Relaxed surfaces of Co3TeIn6 (I4/mmm)

Miller indices refer to the conventional cell with roughly a = 9.2 Å, c = 8.9 Å. A slab's termination, or an adsorbate's site, needn't be the most stable one. Unless it was free, the lattice is the bulk crystal's, which may come from another functional.

A (100) slab (24 Co, 48 In and 8 Te atoms), relaxed in r2SCAN:
80
Lattice="8.903 0 0 0 9.4713 0 0 0 33.2246" pbc="T T F"
In 4.451 0 6.907
In 1.495 1.563 8.081
In 7.408 1.563 8.081
Te 2.018 4.736 8.121
Te 6.885 4.736 8.121
In 1.495 7.908 8.081
In 7.408 7.908 8.081
Co 4.451 4.736 8.735
Co 3.256 0 9.416
Co 5.647 0 9.416
Co 0 3.472 9.352
Co 0 5.999 9.352
In 4.451 2.373 9.698
In 4.451 7.099 9.698
Co 4.451 4.736 11.006
In 1.443 1.522 11.058
In 7.46 1.522 11.058
In 1.443 7.949 11.058
In 7.46 7.949 11.058
In 0 4.736 11.734
In 4.451 0 11.839
In 2.988 3.218 12.764
In 5.915 3.218 12.764
In 2.988 6.253 12.764
In 5.915 6.253 12.764
Co 0 0 12.981
Co 4.451 1.264 14.24
In 0 2.402 14.203
Co 1.201 4.736 14.212
Co 7.702 4.736 14.212
In 0 7.069 14.203
Co 4.451 8.207 14.24
Te 2.231 0 14.255
Te 6.672 0 14.255
Co 0 0 15.5
In 3.003 3.226 15.764
In 5.9 3.226 15.764
In 3.003 6.246 15.764
In 5.9 6.246 15.764
In 0 4.736 16.57
In 4.451 0 16.655
In 1.449 1.51 17.46
In 7.454 1.51 17.46
In 1.449 7.961 17.46
In 7.454 7.961 17.46
Co 4.451 4.736 17.725
Co 3.251 0 19.013
Co 5.652 0 19.013
In 4.451 2.333 19.021
Co 0 3.471 18.984
Te 2.22 4.736 18.969
Te 6.683 4.736 18.969
Co 0 6 18.984
In 4.451 7.138 19.021
Co 4.451 4.736 20.244
In 1.464 1.517 20.46
In 7.439 1.517 20.46
In 1.464 7.954 20.46
In 7.439 7.954 20.46
In 0 4.736 21.385
In 4.451 0 21.49
Co 0 0 22.218
In 3.009 3.213 22.166
In 5.894 3.213 22.166
In 3.009 6.258 22.166
In 5.894 6.258 22.166
In 0 2.363 23.527
In 0 7.108 23.527
Co 1.196 4.736 23.808
Co 7.707 4.736 23.808
Co 4.451 1.264 23.872
Co 4.451 8.207 23.872
Co 0 0 24.49
Te 2.433 0 25.103
Te 6.47 0 25.103
In 2.957 3.172 25.143
In 5.946 3.172 25.143
In 2.957 6.299 25.143
In 5.946 6.299 25.143
In 0 4.736 26.317

A (110) slab (24 Co, 48 In and 8 Te atoms, net moment 1.6 μB), relaxed in r2SCAN:
80
Lattice="8.903 0 0 0 13.3944 0 0 0 27.7344" pbc="T T F"
Te 2.455 3.07 6.772
Te 2.455 10.324 6.772
Co 4.05 4.417 8.24
Co 4.05 8.978 8.24
Co 0.595 2.392 8.307
In 2.693 6.697 8.309
Co 0.595 11.003 8.307
In 1.773 0 8.393
In 7.715 0 8.4
In 5.64 6.697 8.477
In 8.738 4.819 8.847
In 8.738 8.575 8.847
In 4.492 1.902 8.936
In 4.492 11.492 8.936
Co 5.757 0 10.304
Co 7.608 6.697 10.323
In 7.592 2.212 10.412
In 5.78 4.449 10.448
In 5.78 8.945 10.448
In 7.592 11.183 10.412
Co 3.4 0 10.515
Co 1.062 6.697 10.457
In 2.846 4.633 10.638
In 2.846 8.761 10.638
In 1.581 1.988 10.795
In 1.581 11.406 10.795
In 8.821 5.025 12.117
In 8.821 8.369 12.117
In 4.545 1.623 12.188
In 4.545 11.772 12.188
In 7.519 0 12.496
In 5.802 6.697 12.452
In 2.936 6.697 12.816
In 1.474 0 12.962
Co 8.898 2.444 12.998
Co 4.445 4.228 12.955
Co 4.445 9.167 12.955
Co 8.898 10.95 12.998
Te 6.675 3.347 13.871
Te 2.228 3.35 13.863
Te 2.228 10.044 13.863
Te 6.675 10.047 13.871
Co 0.005 4.253 14.736
Co 0.005 9.141 14.736
Co 4.458 2.47 14.779
In 7.429 6.697 14.772
Co 4.458 10.925 14.779
In 5.967 0 14.918
In 1.384 6.697 15.238
In 3.101 0 15.282
In 4.358 5.074 15.546
In 4.358 8.32 15.546
In 0.082 1.672 15.617
In 0.082 11.723 15.617
In 7.322 4.709 16.939
In 7.322 8.686 16.939
In 6.057 2.064 17.096
In 6.057 11.33 17.096
Co 5.503 6.697 17.22
Co 7.841 0 17.278
In 3.123 2.248 17.287
In 1.311 4.485 17.322
In 1.311 8.909 17.322
In 3.123 11.146 17.287
Co 1.295 0 17.412
Co 3.146 6.697 17.43
In 4.411 4.795 18.798
In 4.411 8.599 18.798
In 0.165 1.878 18.887
In 0.165 11.516 18.887
In 3.263 0 19.257
In 1.188 6.697 19.334
In 7.13 6.697 19.341
In 6.21 0 19.425
Co 8.308 4.305 19.427
Co 8.308 9.089 19.427
Co 4.853 2.28 19.494
Co 4.853 11.114 19.494
Te 6.448 3.627 20.962
Te 6.448 9.767 20.962

A (111) slab (24 Co, 48 In and 8 Te atoms, net moment 1.3 μB), relaxed in r2SCAN:
80
Lattice="12.9988 0 0 6.0978 11.4798 0 0 0 24.8451" pbc="T T F"
In 6.757 4.062 7.097
Co 8.962 5.387 7.851
Co 6.758 1.288 8.024
In 11.56 1.403 8.031
In 11.47 4.687 8.025
Te 14.629 5.142 8.005
Co 4.307 5.364 8.024
In 9.52 7.931 8.025
In 6.661 9.551 8.031
Te 11.404 10.508 8.005
In 2.476 1.488 8.147
In 16.811 7.95 8.434
In 14.907 11.117 8.434
In 8.929 2.816 8.758
In 6.675 6.565 8.758
In 4.818 2.896 8.949
Co 13.391 3.101 9.054
Co 9.02 10.371 9.054
Co 17.344 10.426 9.098
In 13.385 8.046 9.69
In 0.557 0.335 9.872
Co 13.345 5.289 10.309
Co 10.931 9.304 10.309
Co 15.627 9.394 10.405
In 9.009 5.416 10.549
In 7.011 1.693 10.747
In 4.784 5.398 10.747
In 3.947 0.364 11.009
In 2.173 3.315 11.009
Te 11.844 3.297 11.028
Te 8.468 8.913 11.028
In 10.399 0.32 11.144
In 5.161 9.034 11.144
In 11.348 6.822 11.535
In 15.448 6.847 11.51
In 13.294 10.431 11.51
Co 4.659 2.801 11.719
Co 9.425 2.751 11.68
Co 6.85 7.033 11.68
In 7.014 4.217 12.212
In 0.69 0.415 12.633
Co 3.045 1.831 13.126
Co 11.278 1.881 13.166
Co 6.952 9.078 13.166
In 13.507 5.681 13.335
In 11.353 9.264 13.335
In 15.452 9.289 13.31
In 10.304 4.311 13.701
In 8.641 7.077 13.701
In 5.532 1.317 13.837
Te 8.859 1.334 13.817
In 3.758 4.268 13.837
Te 5.334 7.198 13.817
In 13.692 2.939 14.098
In 9.018 10.713 14.098
In 17.791 10.695 14.296
Co 11.174 6.717 14.44
Co 15.87 6.807 14.536
Co 13.456 10.822 14.536
In 7.147 4.296 14.973
In 13.416 8.065 15.155
Co 9.457 5.685 15.747
Co 7.313 1.53 15.791
Co 4.782 5.74 15.791
In 2.886 1.735 15.896
In 11.774 1.816 16.087
In 7.127 9.546 16.087
In 11.894 4.994 16.412
In 9.99 8.161 16.412
In 5.228 3.143 16.698
In 9.143 3.229 16.814
Co 13.946 3.344 16.821
Te 15.397 5.604 16.84
In 7.141 6.56 16.814
In 17.281 8.18 16.82
Co 9.495 10.747 16.821
Te 12.171 10.969 16.84
In 15.33 11.424 16.82
Co 17.839 10.724 16.994
In 0.947 0.569 17.748

A (101) slab (24 Co, 48 In and 8 Te atoms, net moment 0.3 μB), relaxed in r2SCAN with the first 28 atoms held:
80
Lattice="9.4713 0 0 0 12.9988 0 0 0 27.3139" pbc="T T F"
In 3.227 1.69 12.038
In 6.245 1.69 12.038
In 1.509 4.006 11.993
In 7.962 4.006 11.993
Co 3.477 6.098 12.015
Co 5.995 6.098 12.015
In 1.509 8.19 12.038
In 7.962 8.19 12.038
In 3.227 10.505 11.993
In 6.245 10.505 11.993
Co 1.259 12.597 12.015
Co 8.212 12.597 12.015
Te 0 1.123 13.637
Te 4.736 7.622 13.637
In 4.736 4.351 13.657
In 0 10.851 13.657
In 1.509 5.991 14.105
In 7.962 5.991 14.105
In 3.227 12.49 14.105
In 6.245 12.49 14.105
Co 4.736 1.818 14.377
Co 0 3.565 14.397
Co 0 8.318 14.377
Co 4.736 10.064 14.397
In 2.397 2.647 15.259
In 7.075 2.647 15.259
In 2.339 9.147 15.259
In 7.132 9.147 15.259
In 0 4.925 7.177
In 3.257 6.274 7.502
In 6.215 6.274 7.502
In 1.429 12.841 7.587
In 8.042 12.841 7.587
Co 0 2.195 7.942
Co 4.736 4.003 7.947
Co 0 10.551 7.929
Co 4.736 8.566 7.957
In 2.43 2.863 8.297
In 7.041 2.863 8.297
In 2.379 9.534 8.29
In 7.093 9.534 8.29
Co 0 8.636 9.625
Co 4.736 10.281 9.608
Co 4.736 2.101 9.665
Co 0 3.832 9.655
In 3.274 12.62 9.841
In 6.197 12.62 9.841
In 1.493 6.172 9.879
In 7.978 6.172 9.879
In 0 1.364 10.402
Te 4.736 4.626 10.391
In 4.736 7.851 10.417
Te 0 11.137 10.383
Co 0 1.71 16.052
Co 4.736 8.23 16.138
Co 4.736 3.47 16.177
Co 0 9.985 16.169
In 3.262 5.801 16.386
In 6.209 5.801 16.386
In 1.513 12.476 16.4
In 7.958 12.476 16.4
In 0 7.473 16.934
Te 4.736 10.628 16.883
Te 0 4.013 16.978
In 4.736 1.076 17.091
Co 1.32 5.691 18.371
Co 8.151 5.691 18.371
In 1.566 10.31 18.399
In 7.905 10.31 18.399
Co 3.465 12.169 18.433
Co 6.006 12.169 18.433
In 3.026 3.613 18.453
In 6.445 3.613 18.453
In 3.028 7.739 18.547
In 6.443 7.739 18.547
In 1.505 1.034 18.945
In 7.966 1.034 18.945
In 4.736 9.888 20.107
Te 0 6.59 20.245
Te 4.736 12.758 20.538
